Relaxed structures from a DFT study of CCCHCHCHCC adsorbed on Mo(110)

They can include metastable forms and reference structures, such as a clean host or a free molecule. Learned potentials proposed many of the starting structures, and made any amorphous part.

A slab (C7H3Mo64), relaxed in rev-vdW-DF2 with the first 32 atoms held:
74
Lattice="10.9074 0 0 -3.6358 10.2836 0 0 0 22.5" pbc="T T F"
Mo 0 0 6
Mo 2.727 0 6
Mo 5.454 0 6
Mo 8.181 0 6
Mo -0.909 2.571 6
Mo 1.818 2.571 6
Mo 4.545 2.571 6
Mo 7.272 2.571 6
Mo -1.818 5.142 6
Mo 0.909 5.142 6
Mo 3.636 5.142 6
Mo 6.363 5.142 6
Mo -2.727 7.713 6
Mo 0 7.713 6
Mo 2.727 7.713 6
Mo 5.454 7.713 6
Mo 0.909 1.285 8.226
Mo 3.636 1.285 8.226
Mo 6.363 1.285 8.226
Mo 9.089 1.285 8.226
Mo 0 3.856 8.226
Mo 2.727 3.856 8.226
Mo 5.454 3.856 8.226
Mo 8.181 3.856 8.226
Mo -0.909 6.427 8.226
Mo 1.818 6.427 8.226
Mo 4.545 6.427 8.226
Mo 7.272 6.427 8.226
Mo -1.818 8.998 8.226
Mo 0.909 8.998 8.226
Mo 3.636 8.998 8.226
Mo 6.363 8.998 8.226
Mo 0.018 0.029 10.444
Mo 1.797 2.545 10.444
Mo 3.612 5.119 10.438
Mo 5.468 7.743 10.438
Mo 8.191 0.008 10.45
Mo 4.537 2.567 10.47
Mo 7.269 2.574 10.46
Mo 9.99 2.577 10.465
Mo 0.905 5.13 10.451
Mo 9.086 5.144 10.46
Mo 6.344 5.155 10.509
Mo -2.726 7.721 10.47
Mo 0.009 7.708 10.459
Mo 2.749 7.697 10.487
Mo -0.9 10.278 10.457
Mo 1.826 10.277 10.459
Mo 0.911 1.284 12.56
Mo 3.656 1.271 12.601
Mo 6.373 1.267 12.617
Mo 9.071 1.308 12.605
Mo 8.209 3.837 12.635
Mo -0.027 3.867 12.605
Mo 2.708 3.865 12.598
Mo -0.888 6.424 12.617
Mo 4.587 6.397 12.645
Mo -1.797 8.984 12.601
Mo 0.842 9.046 12.625
Mo 6.349 9.014 12.598
Mo 5.53 3.766 12.732
Mo 7.383 6.385 12.731
Mo 1.76 6.471 12.7
Mo 3.577 9.039 12.7
C 4.204 4.654 13.973
C 6.104 7.34 13.973
C 3.18 5.566 14.16
C 4.903 8.001 14.16
C 2.33 6.418 14.939
C 3.817 8.519 14.939
C 2.585 7.815 15.112
H 1.501 5.987 15.509
H 3.949 9.444 15.509
H 1.804 8.367 15.649

A slab (C7H3Mo64), relaxed in rev-vdW-DF2 with the first 32 atoms held:
74
Lattice="10.9074 0 0 -3.6358 10.2836 0 0 0 22.5" pbc="T T F"
Mo 0 0 6
Mo 2.727 0 6
Mo 5.454 0 6
Mo 8.181 0 6
Mo -0.909 2.571 6
Mo 1.818 2.571 6
Mo 4.545 2.571 6
Mo 7.272 2.571 6
Mo -1.818 5.142 6
Mo 0.909 5.142 6
Mo 3.636 5.142 6
Mo 6.363 5.142 6
Mo -2.727 7.713 6
Mo 0 7.713 6
Mo 2.727 7.713 6
Mo 5.454 7.713 6
Mo 0.909 1.285 8.226
Mo 3.636 1.285 8.226
Mo 6.363 1.285 8.226
Mo 9.089 1.285 8.226
Mo 0 3.856 8.226
Mo 2.727 3.856 8.226
Mo 5.454 3.856 8.226
Mo 8.181 3.856 8.226
Mo -0.909 6.427 8.226
Mo 1.818 6.427 8.226
Mo 4.545 6.427 8.226
Mo 7.272 6.427 8.226
Mo -1.818 8.998 8.226
Mo 0.909 8.998 8.226
Mo 3.636 8.998 8.226
Mo 6.363 8.998 8.226
Mo 1.793 2.553 10.426
Mo 7.256 2.555 10.437
Mo 9.97 2.561 10.44
Mo 0.024 7.721 10.441
Mo 5.466 7.729 10.447
Mo 2.73 0.001 10.455
Mo 5.456 0.002 10.461
Mo 4.538 2.576 10.473
Mo 0.908 5.139 10.494
Mo 3.635 5.149 10.475
Mo 6.37 5.141 10.496
Mo 9.087 5.136 10.482
Mo -2.716 7.713 10.472
Mo 2.75 7.711 10.461
Mo 4.543 10.277 10.467
Mo 7.271 10.282 10.456
Mo 0.93 1.302 12.587
Mo 3.657 1.261 12.595
Mo 6.389 1.301 12.6
Mo 9.117 1.252 12.601
Mo 2.751 3.818 12.63
Mo 4.561 6.449 12.644
Mo -0.889 6.516 12.649
Mo -1.826 9.044 12.59
Mo 0.91 9.025 12.592
Mo 3.625 9.02 12.598
Mo 6.343 9.015 12.603
Mo 0.05 3.812 12.675
Mo 5.508 3.793 12.709
Mo 8.203 3.84 12.666
Mo 1.773 6.478 12.737
Mo 7.237 6.507 12.697
C 4.223 4.738 13.988
C 8.523 5.584 13.969
C -1.318 4.736 14.191
C 3 5.33 14.23
C 0 4.66 14.772
C 0.696 5.965 14.897
C 2.112 6.12 15.011
H 0.107 6.776 15.354
H 0.261 3.838 15.451
H 2.509 6.958 15.594

A slab (C7H3Mo64), relaxed in rev-vdW-DF2 with the first 32 atoms held:
74
Lattice="10.9074 0 0 -3.6358 10.2836 0 0 0 22.5" pbc="T T F"
Mo 0 0 6
Mo 2.727 0 6
Mo 5.454 0 6
Mo 8.181 0 6
Mo -0.909 2.571 6
Mo 1.818 2.571 6
Mo 4.545 2.571 6
Mo 7.272 2.571 6
Mo -1.818 5.142 6
Mo 0.909 5.142 6
Mo 3.636 5.142 6
Mo 6.363 5.142 6
Mo -2.727 7.713 6
Mo 0 7.713 6
Mo 2.727 7.713 6
Mo 5.454 7.713 6
Mo 0.909 1.285 8.226
Mo 3.636 1.285 8.226
Mo 6.363 1.285 8.226
Mo 9.089 1.285 8.226
Mo 0 3.856 8.226
Mo 2.727 3.856 8.226
Mo 5.454 3.856 8.226
Mo 8.181 3.856 8.226
Mo -0.909 6.427 8.226
Mo 1.818 6.427 8.226
Mo 4.545 6.427 8.226
Mo 7.272 6.427 8.226
Mo -1.818 8.998 8.226
Mo 0.909 8.998 8.226
Mo 3.636 8.998 8.226
Mo 6.363 8.998 8.226
Mo 0.013 0 10.448
Mo 5.453 0.001 10.447
Mo 1.831 2.618 10.391
Mo 2.703 7.725 10.443
Mo 5.432 7.678 10.424
Mo 2.733 0.032 10.46
Mo 7.314 2.545 10.457
Mo -0.888 2.564 10.468
Mo 4.545 2.571 10.472
Mo 0.909 5.145 10.478
Mo 3.628 5.136 10.478
Mo 6.363 5.126 10.46
Mo 9.077 5.154 10.488
Mo -0.028 7.722 10.475
Mo 8.162 7.735 10.487
Mo 4.568 10.271 10.465
Mo 3.659 1.286 12.582
Mo 6.415 1.265 12.592
Mo 1.007 1.431 12.617
Mo 5.577 3.75 12.577
Mo 8.299 3.771 12.608
Mo 0.029 3.907 12.627
Mo -0.926 6.407 12.638
Mo 1.726 6.492 12.61
Mo 4.421 6.487 12.626
Mo 6.231 8.895 12.635
Mo 0.878 9.001 12.612
Mo 3.591 8.996 12.603
Mo 9.168 1.226 12.681
Mo 2.808 3.926 12.743
Mo -1.85 8.993 12.691
Mo 7.251 6.322 12.773
C 0.124 0.023 13.844
C 4.215 4.734 13.992
C 5.41 5.399 14.22
C 7.677 9.055 14.361
C 6.848 7.963 14.747
C 6.642 5.456 14.953
C 7.424 6.639 15.024
H 5.852 8.159 15.185
H 7.012 4.55 15.449
H 8.399 6.593 15.514

A slab (C7H3Mo64), relaxed in rev-vdW-DF2 with the first 32 atoms held:
74
Lattice="10.9074 0 0 -3.6358 10.2836 0 0 0 22.5" pbc="T T F"
Mo 0 0 6
Mo 2.727 0 6
Mo 5.454 0 6
Mo 8.181 0 6
Mo -0.909 2.571 6
Mo 1.818 2.571 6
Mo 4.545 2.571 6
Mo 7.272 2.571 6
Mo -1.818 5.142 6
Mo 0.909 5.142 6
Mo 3.636 5.142 6
Mo 6.363 5.142 6
Mo -2.727 7.713 6
Mo 0 7.713 6
Mo 2.727 7.713 6
Mo 5.454 7.713 6
Mo 0.909 1.285 8.226
Mo 3.636 1.285 8.226
Mo 6.363 1.285 8.226
Mo 9.089 1.285 8.226
Mo 0 3.856 8.226
Mo 2.727 3.856 8.226
Mo 5.454 3.856 8.226
Mo 8.181 3.856 8.226
Mo -0.909 6.427 8.226
Mo 1.818 6.427 8.226
Mo 4.545 6.427 8.226
Mo 7.272 6.427 8.226
Mo -1.818 8.998 8.226
Mo 0.909 8.998 8.226
Mo 3.636 8.998 8.226
Mo 6.363 8.998 8.226
Mo -0.879 2.57 10.435
Mo 1.83 2.587 10.444
Mo -1.814 5.181 10.442
Mo 5.453 7.682 10.449
Mo 1.816 10.282 10.449
Mo 2.729 0.011 10.485
Mo 4.552 2.562 10.465
Mo 7.271 2.568 10.451
Mo 0.908 5.148 10.457
Mo 3.629 5.143 10.46
Mo 6.38 5.141 10.487
Mo -0.003 7.724 10.482
Mo 2.723 7.713 10.467
Mo 8.164 7.737 10.475
Mo -3.629 10.28 10.469
Mo 4.524 10.261 10.457
Mo 0.943 1.284 12.63
Mo 3.667 1.274 12.601
Mo 9.116 1.275 12.615
Mo 8.337 3.799 12.591
Mo 0.028 3.864 12.595
Mo 2.705 3.852 12.596
Mo 5.356 3.92 12.625
Mo -0.903 6.431 12.591
Mo 1.827 6.426 12.618
Mo 4.471 6.482 12.602
Mo 6.33 8.925 12.649
Mo 0.918 9.033 12.611
Mo 3.6 9.004 12.607
Mo -1.793 8.952 12.746
Mo 6.435 1.4 12.762
Mo 7.215 6.28 12.762
C 6.891 4.627 14.003
C -3.12 9.901 14.007
C 10.193 0.215 14.226
C 6.978 3.242 14.186
C 7.838 0.946 14.759
C 9.298 1.146 14.838
C 6.845 2.008 14.916
H 3.862 10.23 15.085
H 9.68 1.989 15.423
H 6.021 1.871 15.623
